Relaxed point defects in Bi2GeS4 (R-3m)

Each is one defect in a periodic cell, named by the atoms that it adds and removes. Nearby atoms may have rearranged, and its site needn't be the most stable one. Unless it was free, the lattice is the bulk crystal's, which may come from another functional.

One S vacancy (Bi14Ge7S27, charge -1, atomic moments summing to 0.7 μB), loosely relaxed in r2SCAN+rVV10:
48
Lattice="-9.8986 3.429 0 -1.9797 10.287 0 0 -4.572 -12.516" pbc="T T T"
Ge -3.907 2.253 -12.484
Ge -7.784 2.359 -12.479
Ge -5.982 5.761 -12.475
Ge -1.975 -1.201 -12.44
Ge -9.925 5.678 -12.436
S -3.942 0.001 -11.051
S -6.011 3.405 -11.071
S -7.883 6.86 -11.057
S -7.943 0.01 -11.01
S -1.979 3.353 -10.996
S -9.902 3.495 -11.019
S -3.98 6.894 -11.044
Bi -1.903 1.095 -9.063
Bi -5.897 1.172 -9.104
Bi -7.915 4.628 -9.102
Bi -10.122 8.219 -9.054
Bi -9.769 0.94 -9.035
Bi -3.8 4.578 -8.991
Bi -5.918 7.999 -9.05
S -7.893 2.313 -7.667
S -7.946 9.178 -7.664
S -1.933 -1.222 -7.607
S -3.94 2.3 -7.622
S -5.897 5.718 -7.615
S -9.908 5.763 -7.636
S -4.011 -0.018 -4.925
S -9.925 3.415 -4.907
S -5.971 3.42 -4.902
S -2.007 3.465 -4.922
S -3.962 6.816 -4.912
S -7.953 6.863 -4.896
S -9.928 10.244 -4.902
Bi -1.981 1.119 -3.457
Bi -5.954 1.141 -3.437
Bi -7.927 4.562 -3.396
Bi -3.957 4.579 -3.423
Bi -9.91 7.998 -3.42
Bi -5.953 7.999 -3.43
Bi -1.998 7.988 -3.385
S -3.94 9.167 -1.574
S -7.946 2.317 -1.537
S -4.026 2.264 -1.496
S -9.967 5.639 -1.543
S -5.957 5.737 -1.537
S -2.019 5.73 -1.531
S -7.924 9.123 -1.536
Ge -0.028 0.079 -0.1
Ge -5.909 3.365 -0.002

One Bi vacancy (Bi13Ge7S28, charge -3), relaxed in r2SCAN+rVV10:
48
Lattice="-9.8986 3.429 0 -1.9797 10.287 0 0 -4.572 -12.516" pbc="T T T"
Ge -1.982 -1.172 -12.486
Ge -4.002 2.273 -12.512
Ge -9.893 5.741 -12.482
Ge -5.957 5.711 -12.484
Ge -5.858 -0.995 -12.427
Ge -8.079 2.289 -12.429
Ge -11.797 8.997 -12.444
S -7.898 0.017 -11.112
S -4.019 0.019 -11.075
S -9.864 3.364 -11.07
S -5.912 3.432 -11.06
S -1.92 3.507 -11.082
S -7.925 6.822 -11.058
S -3.969 6.895 -11.047
Bi -3.952 4.446 -9.058
Bi -8.031 4.632 -9.064
Bi -5.817 8.07 -9.057
Bi -9.971 1.188 -9.047
Bi -5.864 1.198 -9.032
Bi -9.888 7.932 -9.046
S -1.944 -1.161 -7.655
S -3.971 2.288 -7.658
S -5.928 5.728 -7.677
S -9.889 5.752 -7.676
S -7.954 2.315 -7.618
S -1.963 5.67 -7.618
S -7.872 9.183 -7.614
S -3.971 -0.007 -4.896
S -9.889 3.442 -4.89
S -5.985 3.447 -4.878
S -1.967 3.388 -4.906
S -7.918 6.83 -4.877
S -3.996 6.828 -4.9
S -9.902 10.311 -4.91
Bi -5.946 1.135 -3.392
Bi -1.98 1.151 -3.39
Bi -7.927 4.567 -3.391
Bi -3.96 4.571 -3.399
Bi -9.909 7.996 -3.401
Bi -5.929 8.003 -3.394
Bi -1.979 7.993 -3.406
S -7.977 2.223 -1.558
S -3.931 2.265 -1.553
S -1.985 5.718 -1.572
S -9.947 5.807 -1.567
S -3.983 9.108 -1.551
S -7.929 9.187 -1.563
S -5.853 5.692 -1.55

One Bi vacancy (Bi13Ge7S28, charge -2, atomic moments summing to 0.7 μB), loosely relaxed in r2SCAN+rVV10:
48
Lattice="-9.8986 3.429 0 -1.9797 10.287 0 0 -4.572 -12.516" pbc="T T T"
Ge -4.044 2.308 -12.515
Ge -5.977 5.727 -12.455
Ge -5.859 -0.892 -12.414
Ge -8.075 2.313 -12.434
Ge -11.793 8.968 -12.443
S -7.84 -0.015 -11.171
S -4.143 0.012 -11.074
S -9.803 3.302 -11.055
S -5.918 3.448 -11.065
S -1.912 3.568 -11.064
S -7.914 6.855 -11.107
S -3.938 6.878 -11.068
Bi -3.946 4.457 -9.052
Bi -5.834 8.049 -9.06
Bi -9.95 1.183 -9.043
Bi -5.892 1.202 -8.999
Bi -8.029 4.638 -9.048
Bi -9.891 7.941 -9.019
S -1.93 -1.141 -7.722
S -3.98 2.286 -7.663
S -5.924 5.746 -7.674
S -9.889 5.759 -7.669
S -7.981 2.36 -7.585
S -1.964 5.652 -7.598
S -7.848 9.189 -7.6
S -3.954 -0.062 -4.901
S -1.98 3.342 -4.903
S -9.905 3.47 -4.864
S -6.009 3.46 -4.882
S -7.919 6.804 -4.878
S -3.995 6.84 -4.899
S -9.908 10.314 -4.924
Bi -5.965 1.126 -3.412
Bi -1.989 1.143 -3.364
Bi -7.935 4.56 -3.427
Bi -3.938 4.558 -3.403
Bi -9.926 8.005 -3.409
Bi -5.93 8.012 -3.425
Bi -1.987 7.969 -3.386
S -1.98 5.727 -1.607
S -9.994 5.839 -1.552
S -7.962 9.21 -1.572
S -3.963 2.307 -1.517
S -5.799 5.61 -1.468
S -3.979 9.059 -1.544
S -9.911 12.468 -1.54
Ge -1.924 3.319 -0.007
Ge -9.835 10.352 -0.013

One Ge vacancy (Bi14Ge6S28, charge -2), relaxed in r2SCAN+rVV10:
48
Lattice="-9.8986 3.429 0 -1.9797 10.287 0 0 -4.572 -12.516" pbc="T T T"
Ge -1.95 -1.241 -12.49
Ge -6.003 -1.128 -12.51
S -7.836 0.048 -11.023
S -3.948 -0.008 -10.983
S -1.975 3.328 -11.021
S -9.887 3.391 -11.015
S -5.921 3.449 -11.016
S -7.921 6.875 -11.019
S -4.02 6.915 -11.019
Bi -5.96 1.127 -9.167
Bi -1.978 1.178 -9.155
Bi -3.944 4.561 -9.158
Bi -9.891 8.022 -9.16
Bi -5.895 7.995 -9.16
Bi -9.907 1.138 -9.138
Bi -7.909 4.575 -9.145
S -7.932 2.31 -7.659
S -3.916 2.331 -7.654
S -5.906 5.687 -7.662
S -1.964 5.707 -7.656
S -9.867 5.759 -7.67
S -7.953 9.166 -7.659
S -1.945 -1.187 -7.646
S -3.919 -0.026 -4.87
S -9.908 3.436 -4.875
S -2.006 3.38 -4.855
S -5.962 3.457 -4.867
S -7.957 6.81 -4.872
S -3.936 6.824 -4.868
S -9.926 10.329 -4.879
Bi -5.977 1.147 -3.369
Bi -1.978 1.111 -3.361
Bi -7.932 4.575 -3.368
Bi -3.964 4.562 -3.385
Bi -9.894 7.959 -3.374
Bi -5.907 8.017 -3.361
Bi -1.967 8.008 -3.387
S -7.849 2.231 -1.508
S -3.944 2.258 -1.505
S -5.959 5.689 -1.507
S -9.893 5.809 -1.511
S -1.985 5.76 -1.509
S -7.915 9.149 -1.544
S -4.032 9.089 -1.508
Ge -7.968 6.806 -0.002
Ge -3.891 6.903 -0.009
Ge -5.887 10.273 -0.025
Ge -9.932 10.366 -0.028

One interstitial S atom (Bi14Ge7S29, charge -2), loosely relaxed in r2SCAN+rVV10:
50
Lattice="-9.8986 3.429 0 -1.9797 10.287 0 0 -4.572 -12.516" pbc="T T T"
Ge -5.958 -1.08 -12.486
Ge -11.842 8.993 -12.498
Ge -9.736 5.838 -12.428
S -4.084 0.359 -11.372
S -3.716 6.42 -11.259
S -5.941 3.447 -11.154
S -7.96 -0.02 -11.143
S -1.864 3.386 -11.104
S -9.856 3.459 -11.107
S -7.979 6.963 -11.052
S -3.079 -1.765 -9.611
Bi -5.99 1.082 -9.18
Bi -3.943 4.484 -9.203
Bi -7.908 4.606 -9.188
Bi -9.899 7.991 -9.193
Bi -0.265 -2.243 -9.126
Bi -2.059 0.864 -9.075
S -7.911 2.282 -7.826
S -9.873 5.747 -7.762
S -3.964 2.123 -7.703
S -2.099 5.755 -7.726
S -5.889 5.392 -7.632
S -8.154 9.256 -7.594
Bi -5.644 8.125 -7.174
S -1.28 -0.784 -7.142
S -3.911 -0.03 -4.955
S -1.992 3.499 -5.021
S -5.988 3.403 -4.891
S -7.896 6.805 -4.923
S -3.899 6.911 -4.873
S -9.981 10.4 -4.898
S -9.746 3.459 -4.711
Bi -3.925 4.555 -3.481
Bi -9.91 8.01 -3.477
Bi -5.935 1.154 -3.431
Bi -1.962 1.225 -3.44
Bi -5.938 8.048 -3.352
Bi -7.836 4.61 -3.334
Bi -1.915 8.037 -3.345
S -4.084 9.362 -1.687
S -7.727 2.179 -1.643
S -3.911 2.355 -1.618
S -1.976 5.585 -1.608
S -5.891 5.778 -1.573
S -9.969 5.852 -1.603
S -7.922 9.098 -1.608
Ge -2.043 3.597 -0.137
Ge -4.079 6.857 -0.132
Ge -8.023 6.935 -0.047
Ge -5.748 10.266 -0.033

One interstitial S atom (Bi14Ge7S29, charge -1, atomic moments summing to 0.7 μB), loosely relaxed in r2SCAN+rVV10:
50
Lattice="-9.8986 3.429 0 -1.9797 10.287 0 0 -4.572 -12.516" pbc="T T T"
Ge -5.97 -1.13 -12.481
Ge -2 5.585 -12.459
Ge -9.755 5.841 -12.459
S -4.042 0.36 -11.411
S -5.902 3.416 -11.185
S -3.766 6.485 -11.196
S -7.939 -0.023 -11.099
S -1.901 3.402 -11.132
S -9.835 3.464 -11.11
S -7.955 6.965 -11.087
S -3.238 -1.555 -9.588
Bi -5.955 1.053 -9.178
Bi -3.929 4.491 -9.208
Bi -7.902 4.62 -9.19
Bi -9.901 7.986 -9.193
Bi -10.061 1.186 -9.125
Bi -2.051 0.883 -9.029
S -7.892 2.273 -7.836
S -3.95 2.137 -7.68
S -9.82 5.739 -7.739
S -2.055 5.743 -7.735
S -5.881 5.417 -7.643
S -8.222 9.264 -7.56
Bi -5.733 8.127 -7.169
S -1.296 -0.856 -7.146
S -1.968 3.424 -5.006
S -3.896 -0.01 -4.944
S -5.995 3.4 -4.888
S -7.891 6.81 -4.903
S -3.904 6.874 -4.891
S -9.965 10.377 -4.912
S -9.714 3.487 -4.77
Bi -3.924 4.542 -3.498
Bi -9.903 8.011 -3.471
Bi -5.942 1.146 -3.433
Bi -1.943 1.204 -3.44
Bi -5.933 8.042 -3.36
Bi -1.915 8.029 -3.398
Bi -7.841 4.604 -3.333
S -7.756 2.189 -1.639
S -3.896 2.33 -1.606
S -1.996 5.63 -1.623
S -5.832 5.809 -1.594
S -9.974 5.857 -1.606
S -7.913 9.089 -1.6
S -4.043 9.246 -1.616
Ge -2.03 3.592 -0.179
Ge -4.14 6.85 -0.159
Ge -8.057 6.954 -0.029
Ge -5.775 10.271 -0.025

One interstitial Bi atom (Bi15Ge7S28, charge +5), loosely relaxed in r2SCAN+rVV10:
50
Lattice="-9.8986 3.429 0 -1.9797 10.287 0 0 -4.572 -12.516" pbc="T T T"
Ge -5.746 5.554 -12.498
Ge -6.044 -0.926 -12.391
Ge -9.466 6.008 -12.34
Ge -11.773 8.945 -12.343
S -9.716 3.991 -11.191
S -1.684 3.383 -11.087
Bi -1.938 -1.16 -11.009
S -5.94 3.415 -11.026
S -7.89 6.951 -10.96
S -7.959 -0.021 -10.886
S -4.233 0.153 -10.944
S -3.88 6.421 -10.943
Bi -9.887 8.007 -9.093
Bi -7.921 4.594 -8.985
Bi -5.969 1.11 -8.9
Bi -3.955 4.51 -8.917
Bi -9.844 1.045 -8.701
Bi -1.988 1.206 -8.663
Bi -5.949 7.984 -8.618
S -7.932 2.338 -7.471
S -9.851 5.733 -7.47
S -1.972 5.651 -7.452
S -4.006 2.238 -7.381
S -5.875 5.635 -7.442
S -7.948 9.132 -7.418
S -1.98 -1.149 -7.282
S -4.048 -0.076 -4.962
S -9.884 3.386 -4.958
S -6.048 3.393 -4.987
S -2.032 3.407 -4.996
S -9.942 10.356 -5.002
S -7.887 6.724 -4.948
S -4.021 6.952 -4.927
Bi -5.98 1.107 -3.555
Bi -2.033 1.07 -3.588
Bi -4.027 4.595 -3.611
Bi -9.907 8.005 -3.638
Bi -7.935 4.557 -3.545
Bi -1.993 7.996 -3.519
Bi -5.936 8.013 -3.402
S -2.039 5.604 -1.691
S -10.039 5.821 -1.675
S -3.909 2.352 -1.639
S -5.969 5.778 -1.489
S -4.035 9.121 -1.538
S -8.057 9.25 -1.413
S -9.86 12.228 -1.351
Ge -2.027 3.446 -1.125
Ge -4.152 6.853 -0.09
Ge -7.866 7.089 -0.012

One interstitial Bi atom (Bi15Ge7S28, charge +3), loosely relaxed in r2SCAN+rVV10:
50
Lattice="-9.8986 3.429 0 -1.9797 10.287 0 0 -4.572 -12.516" pbc="T T T"
Ge -7.963 2.275 -12.47
Ge -3.961 2.326 -12.493
Ge -10.007 5.608 -12.511
S -3.952 0.039 -11.084
S -9.925 3.44 -11.051
S -7.933 6.856 -11.075
S -3.907 6.853 -11.077
S -7.92 0 -11.036
S -1.966 3.406 -10.992
S -5.918 3.465 -11.018
Bi -5.932 8.024 -9.622
Bi -5.92 1.275 -9.167
Bi -9.819 1.072 -9.105
Bi -2.004 1.216 -9.12
Bi -8.02 4.539 -9.139
Bi -3.897 4.567 -9.149
Bi -9.928 7.951 -9.127
S -1.944 -1.149 -7.763
S -5.962 5.706 -7.8
S -7.894 9.199 -7.8
S -7.898 2.301 -7.632
S -3.958 2.321 -7.629
S -9.91 5.724 -7.616
S -1.943 5.708 -7.613
Bi -5.941 8.005 -6.263
S -9.885 3.426 -4.91
S -5.941 3.399 -4.896
S -1.998 3.42 -4.894
S -9.933 10.297 -4.912
S -7.953 6.867 -4.764
S -3.934 0.016 -4.725
S -3.985 6.808 -4.725
Bi -6 1.152 -3.376
Bi -1.878 1.185 -3.387
Bi -3.978 4.443 -3.36
Bi -7.894 4.505 -3.405
Bi -9.975 8.074 -3.419
Bi -1.95 8.055 -3.4
Bi -5.95 7.981 -2.905
S -7.931 2.314 -1.534
S -3.978 2.255 -1.508
S -9.871 5.708 -1.475
S -1.977 5.718 -1.491
S -3.944 9.151 -1.453
S -5.944 5.682 -1.443
S -7.97 9.151 -1.449
Ge -1.935 3.444 -0.059
Ge -5.938 3.395 -0.034
Ge -9.789 3.539 -0.016
Ge -5.938 10.289 -0.005

One interstitial Ge atom (Bi14Ge8S28, charge +4), loosely relaxed in r2SCAN+rVV10:
50
Lattice="-9.8986 3.429 0 -1.9797 10.287 0 0 -4.572 -12.516" pbc="T T T"
S -7.915 6.854 -11.069
S -7.931 -0.007 -11.037
S -9.889 3.455 -11.035
S -3.959 6.856 -11.033
S -3.882 0.034 -10.927
S -5.91 3.319 -10.911
S -2.045 3.492 -10.886
Bi -7.943 4.486 -9.297
Bi -5.839 8.029 -9.29
Bi -9.97 8.095 -9.307
Bi -2.087 1.06 -9.197
Bi -5.958 1.284 -9.184
Bi -3.824 4.524 -9.181
Bi -9.903 1.148 -9.058
S -7.915 2.338 -7.664
S -3.956 2.282 -7.675
S -2.007 -1.151 -7.65
S -1.926 5.716 -7.647
S -9.734 5.815 -7.57
S -6.098 5.792 -7.544
S -7.869 8.963 -7.536
Ge -7.914 6.862 -6.793
S -3.911 -0.022 -4.912
S -9.871 3.408 -4.901
S -5.982 3.364 -4.92
S -2.022 3.461 -4.93
S -3.981 6.878 -4.908
S -9.931 10.258 -4.912
S -7.941 6.864 -4.609
Bi -5.914 1.076 -3.481
Bi -1.957 1.185 -3.487
Bi -4.013 4.576 -3.48
Bi -1.985 7.999 -3.45
Bi -7.901 4.36 -3.328
Bi -10.097 8.106 -3.325
Bi -5.766 8.096 -3.301
S -7.887 2.306 -1.49
S -3.963 2.256 -1.472
S -9.893 5.708 -1.464
S -5.919 5.736 -1.458
S -2.038 5.683 -1.505
S -7.977 9.129 -1.464
S -3.956 9.133 -1.494
Ge -5.997 3.391 -0.065
Ge -1.964 3.384 -0.065
Ge -7.953 6.833 -0.095
Ge -4.023 6.875 -0.1
Ge -5.933 10.446 -0.055
Ge -9.846 3.529 -0.025
Ge -9.775 10.152 -0.007

One interstitial Ge atom (Bi14Ge8S28, charge +2), relaxed in r2SCAN+rVV10:
50
Lattice="-9.8986 3.429 0 -1.9797 10.287 0 0 -4.572 -12.516" pbc="T T T"
Ge -7.95 2.279 -12.479
Ge -3.961 2.303 -12.498
S -3.951 0.039 -11.075
S -7.949 6.84 -11.062
S -3.91 6.852 -11.068
S -7.918 0.006 -11.016
S -9.912 3.445 -11.028
S -5.924 3.448 -11.012
S -1.967 3.429 -10.976
Bi -5.941 8.014 -9.492
Bi -9.852 1.104 -9.097
Bi -5.936 1.219 -9.137
Bi -1.991 1.19 -9.103
Bi -7.982 4.549 -9.122
Bi -3.924 4.578 -9.114
Bi -9.912 7.979 -9.104
S -2.023 -1.182 -7.723
S -5.962 5.788 -7.744
S -7.83 9.151 -7.736
S -7.903 2.296 -7.619
S -3.96 2.313 -7.629
S -9.903 5.721 -7.615
S -1.952 5.718 -7.61
Ge -5.937 8 -6.259
S -9.892 3.429 -4.913
S -5.937 3.406 -4.897
S -1.995 3.425 -4.907
S -9.927 10.289 -4.916
S -3.936 -0.075 -4.781
S -7.869 6.906 -4.804
S -4.055 6.86 -4.79
Bi -5.974 1.141 -3.41
Bi -1.915 1.173 -3.405
Bi -7.906 4.53 -3.423
Bi -3.964 4.499 -3.389
Bi -9.944 8.043 -3.427
Bi -1.966 8.03 -3.424
Bi -5.939 7.992 -3.027
S -7.932 2.292 -1.555
S -3.973 2.276 -1.519
S -9.885 5.703 -1.501
S -5.944 5.678 -1.452
S -1.977 5.714 -1.513
S -7.971 9.154 -1.46
S -3.926 9.169 -1.463
Ge -5.937 3.416 -0.028
Ge -1.948 3.441 -0.048
Ge -9.836 3.482 -0.011
Ge -9.964 10.234 0.001
Ge -5.937 10.289 -0.004

One interstitial Ge atom (Bi14Ge8S28, charge +3, atomic moments summing to 0.7 μB), relaxed in r2SCAN+rVV10:
50
Lattice="-9.8986 3.429 0 -1.9797 10.287 0 0 -4.572 -12.516" pbc="T T T"
Ge -9.908 5.583 -12.502
Ge -7.957 2.237 -12.422
Ge -3.955 2.301 -12.436
S -3.968 0.098 -11.069
S -7.95 6.812 -11.066
S -7.952 0.054 -11.023
S -5.916 3.417 -11
S -9.869 3.451 -11.035
S -3.891 6.794 -11.049
S -1.994 3.39 -10.916
Bi -5.94 8.023 -9.534
Bi -9.856 1.097 -9.083
Bi -5.924 1.229 -9.115
Bi -2.03 1.184 -9.081
Bi -7.98 4.578 -9.104
Bi -3.901 4.588 -9.118
Bi -9.909 7.95 -9.105
S -2.093 -1.244 -7.685
S -5.948 5.878 -7.73
S -7.767 9.09 -7.714
S -7.912 2.308 -7.62
S -3.962 2.305 -7.607
S -9.908 5.736 -7.608
S -1.932 5.715 -7.609
Ge -5.939 8.002 -6.264
S -9.888 3.411 -4.918
S -5.935 3.415 -4.92
S -1.984 3.41 -4.906
S -9.944 10.291 -4.916
S -3.951 -0.157 -4.795
S -4.112 6.916 -4.813
S -7.805 6.963 -4.84
Bi -5.997 1.132 -3.407
Bi -1.919 1.14 -3.422
Bi -7.867 4.536 -3.445
Bi -3.973 4.49 -3.411
Bi -9.94 8.052 -3.443
Bi -1.97 8.054 -3.421
Bi -5.935 7.983 -2.994
S -7.905 2.331 -1.61
S -3.981 2.305 -1.525
S -5.93 5.623 -1.459
S -9.926 5.699 -1.491
S -1.945 5.663 -1.502
S -7.987 9.21 -1.477
S -3.926 9.195 -1.46
Ge -5.943 3.422 -0.09
Ge -1.943 3.481 -0.105
Ge -9.886 3.567 -0.026
Ge -5.939 10.288 -0.003

S in place of one Bi atom (Bi13Ge7S29, charge +1), loosely relaxed in r2SCAN+rVV10:
49
Lattice="-9.8986 3.429 0 -1.9797 10.287 0 0 -4.572 -12.516" pbc="T T T"
Ge -8.068 2.44 -12.511
Ge -2.062 5.52 -12.505
Ge -5.935 5.716 -12.514
S -3.998 -0.008 -11.061
S -1.999 3.504 -11.059
S -9.828 3.385 -11.044
S -3.942 6.758 -10.951
S -7.835 6.907 -10.952
S -6.003 3.467 -10.948
S -7.911 0.001 -10.828
Bi -5.909 1.058 -9.17
Bi -9.827 1.221 -9.171
Bi -7.889 4.522 -9.185
Bi -3.934 4.63 -9.174
Bi -9.987 8.02 -9.174
Bi -6.009 7.998 -9.19
S -1.964 1.164 -8.528
S -7.847 2.289 -7.666
S -5.939 5.734 -7.674
S -1.979 5.769 -7.674
S -7.951 9.095 -7.661
S -1.961 -0.722 -7.649
S -3.594 2.099 -7.634
S -10.219 5.523 -7.625
S -9.875 3.431 -4.862
S -5.962 3.427 -4.897
S -1.969 3.4 -4.895
S -7.944 6.79 -4.896
S -4.003 6.883 -4.938
S -9.896 10.322 -4.934
S -3.983 -0.022 -4.848
Bi -3.981 4.59 -3.463
Bi -9.902 7.983 -3.455
Bi -1.963 8.006 -3.459
Bi -5.97 1.135 -3.411
Bi -1.974 1.153 -3.401
Bi -7.91 4.565 -3.371
Bi -5.939 7.986 -3.416
S -3.943 2.313 -1.488
S -5.828 5.672 -1.532
S -9.945 5.847 -1.54
S -3.974 9.12 -1.487
S -7.956 9.158 -1.474
S -9.97 12.467 -1.513
S -1.986 5.702 -1.444
Ge -9.974 10.357 -0.069
Ge -5.741 3.499 -0.007
Ge -1.908 3.481 -0.05
Ge -3.971 6.76 -0.032

S in place of one Ge atom (Bi14Ge6S29, charge +2), loosely relaxed in r2SCAN+rVV10:
49
Lattice="-9.8986 3.429 0 -1.9797 10.287 0 0 -4.572 -12.516" pbc="T T T"
Ge -4.198 2.103 -12.424
Ge -8.012 2.199 -12.348
S -2.667 5.323 -12.303
S -2.143 3.651 -11.162
S -3.84 6.595 -11.149
S -4.019 0.093 -10.98
S -9.797 3.352 -10.976
S -5.93 3.352 -10.961
S -7.811 6.849 -11.017
S -7.872 0.088 -10.945
Bi -5.95 1.164 -9.156
Bi -9.821 1.166 -9.085
Bi -7.936 4.588 -9.117
Bi -9.893 8.032 -9.074
Bi -5.952 8.007 -9.071
Bi -1.993 1.14 -9.037
Bi -3.985 4.525 -8.92
S -1.96 -1.029 -7.621
S -7.945 2.321 -7.625
S -3.907 2.263 -7.552
S -9.872 5.736 -7.626
S -1.891 5.69 -7.594
S -5.921 5.786 -7.586
S -7.872 9.055 -7.637
S -3.905 -0.059 -4.912
S -1.943 3.391 -4.915
S -9.841 3.454 -4.907
S -5.948 3.493 -4.913
S -7.854 6.826 -4.909
S -3.931 6.874 -4.922
S -9.899 10.336 -4.934
Bi -5.919 1.174 -3.464
Bi -3.95 4.589 -3.451
Bi -5.921 7.98 -3.525
Bi -1.886 8.027 -3.483
Bi -1.939 1.183 -3.436
Bi -7.891 4.558 -3.413
Bi -9.9 7.983 -3.439
S -7.813 2.199 -1.559
S -3.951 2.285 -1.508
S -5.859 5.634 -1.503
S -1.88 5.652 -1.526
S -9.945 5.854 -1.547
S -7.94 9.277 -1.503
S -3.947 9.158 -1.363
Ge -1.815 3.53 -0.21
Ge -9.78 10.354 -0.207
Ge -5.926 3.441 -0.065
Ge -6.151 10.371 -0.048

S in place of one Ge atom (Bi14Ge6S29, charge +1, atomic moments summing to 0.7 μB), loosely relaxed in r2SCAN+rVV10:
49
Lattice="-9.8986 3.429 0 -1.9797 10.287 0 0 -4.572 -12.516" pbc="T T T"
Ge -7.971 2.21 -12.435
S -2.339 5.505 -12.001
S -2.12 3.659 -11.106
S -3.812 6.612 -11.105
S -4.01 0.067 -10.98
S -9.833 3.353 -10.987
S -5.887 3.389 -10.966
S -7.878 6.894 -11.019
S -7.764 0.131 -10.885
Bi -5.89 1.195 -9.16
Bi -1.965 1.13 -9.074
Bi -9.79 1.17 -9.083
Bi -7.908 4.603 -9.138
Bi -9.86 8.022 -9.109
Bi -5.959 8.044 -9.116
Bi -3.959 4.559 -8.883
S -9.874 5.727 -7.656
S -7.848 9.074 -7.652
S -1.957 -1.04 -7.646
S -7.916 2.355 -7.621
S -1.876 5.719 -7.571
S -5.946 5.796 -7.589
S -3.846 2.279 -7.532
S -8.035 6.736 -4.968
S -3.917 -0.024 -4.923
S -9.908 3.384 -4.878
S -2.003 3.383 -4.889
S -5.971 3.475 -4.919
S -3.933 6.838 -4.919
S -9.942 10.317 -4.917
Bi -5.961 1.162 -3.455
Bi -9.92 7.959 -3.466
Bi -5.951 7.97 -3.53
Bi -1.994 1.105 -3.393
Bi -7.941 4.577 -3.439
Bi -3.97 4.561 -3.435
Bi -1.956 7.997 -3.411
S -4.234 9.024 -1.639
S -7.82 2.189 -1.528
S -3.976 2.229 -1.508
S -5.931 5.693 -1.507
S -1.938 5.654 -1.502
S -9.905 5.84 -1.498
S -7.932 9.225 -1.515
Ge -5.988 10.259 -0.187
Ge -9.731 10.378 -0.18
Ge -1.784 3.565 -0.144
Ge -5.893 3.407 -0.006
Ge -4.175 6.823 -0.044

Bi in place of one S atom (Bi15Ge7S27, charge -1), loosely relaxed in r2SCAN+rVV10:
49
Lattice="-9.8986 3.429 0 -1.9797 10.287 0 0 -4.572 -12.516" pbc="T T T"
Ge -9.877 -1.147 -12.513
Ge -7.889 2.29 -12.507
Ge -9.918 5.677 -12.505
Ge -5.968 5.734 -12.501
S -7.923 -0.022 -11.055
S -5.992 3.379 -11.117
S -1.961 3.433 -11.064
S -9.919 3.53 -11.113
S -7.841 6.824 -11.127
S -3.954 6.873 -11.063
S -3.952 0.016 -11.049
Bi -5.949 1.15 -9.152
Bi -1.984 1.151 -9.153
Bi -5.95 8.011 -9.151
Bi -7.924 4.577 -9.146
Bi -3.94 4.598 -9.062
Bi -9.91 1.126 -9.043
Bi -9.918 8.001 -9.043
S -2.008 -1.103 -7.66
S -7.878 2.336 -7.651
S -3.976 2.273 -7.667
S -5.976 5.739 -7.656
S -7.862 9.175 -7.656
S -9.871 5.663 -7.634
Bi -1.973 5.715 -7.042
S -3.983 -0.011 -4.893
S -9.923 3.394 -4.901
S -5.94 3.421 -4.896
S -1.999 3.403 -4.888
S -7.944 6.872 -4.9
S -3.99 6.867 -4.87
S -9.897 10.274 -4.891
Bi -5.921 1.148 -3.4
Bi -1.98 1.103 -3.393
Bi -7.928 4.563 -3.427
Bi -3.971 4.565 -3.377
Bi -9.885 7.977 -3.375
Bi -5.977 8.015 -3.385
Bi -1.987 8.013 -3.366
S -7.922 2.342 -1.551
S -9.937 5.692 -1.556
S -3.941 9.115 -1.559
S -3.97 2.292 -1.541
S -5.961 5.704 -1.541
S -1.997 5.707 -1.534
S -7.918 9.137 -1.542
Ge -5.976 3.409 -0.014
Ge -1.965 3.412 0
Ge -3.97 6.871 -0.012

Ge in place of one S atom (Bi14Ge8S27, charge -2), loosely relaxed in r2SCAN+rVV10:
49
Lattice="-9.8986 3.429 0 -1.9797 10.287 0 0 -4.572 -12.516" pbc="T T T"
Ge -1.967 -1.202 -12.51
Ge -7.856 2.296 -12.487
Ge -9.927 5.635 -12.485
Ge -5.993 5.763 -12.483
S -7.898 -0.018 -11.062
S -5.99 3.396 -11.116
S -1.966 3.412 -11.065
S -9.904 3.523 -11.114
S -7.857 6.816 -11.131
S -3.974 6.887 -11.067
S -3.945 0.01 -11.036
Bi -1.971 1.123 -9.146
Bi -5.927 1.174 -9.146
Bi -7.919 4.573 -9.118
Bi -5.977 8.013 -9.14
Bi -9.906 1.02 -8.921
Bi -3.844 4.642 -8.94
Bi -10.01 8.052 -8.92
S -2.037 -1.127 -7.636
S -7.853 2.325 -7.625
S -3.934 2.262 -7.644
S -9.885 5.65 -7.61
S -5.978 5.752 -7.632
S -7.872 9.215 -7.639
Ge -1.963 5.717 -7.098
S -9.927 10.25 -4.959
S -3.993 -0.011 -4.899
S -9.918 3.401 -4.914
S -5.95 3.424 -4.908
S -2.001 3.432 -4.944
S -7.938 6.882 -4.911
S -3.972 6.852 -4.921
Bi -5.945 1.131 -3.428
Bi -1.988 1.14 -3.419
Bi -7.925 4.567 -3.419
Bi -3.962 4.566 -3.412
Bi -9.895 7.994 -3.425
Bi -5.958 8.003 -3.401
Bi -1.995 8.002 -3.413
S -3.963 2.281 -1.57
S -7.928 2.366 -1.566
S -9.952 5.679 -1.57
S -5.962 5.704 -1.56
S -2.001 5.715 -1.561
S -7.924 9.138 -1.576
S -3.911 9.11 -1.577
Ge -9.881 3.427 -0.013
Ge -6.019 3.41 -0.006
Ge -3.934 6.912 -0.003
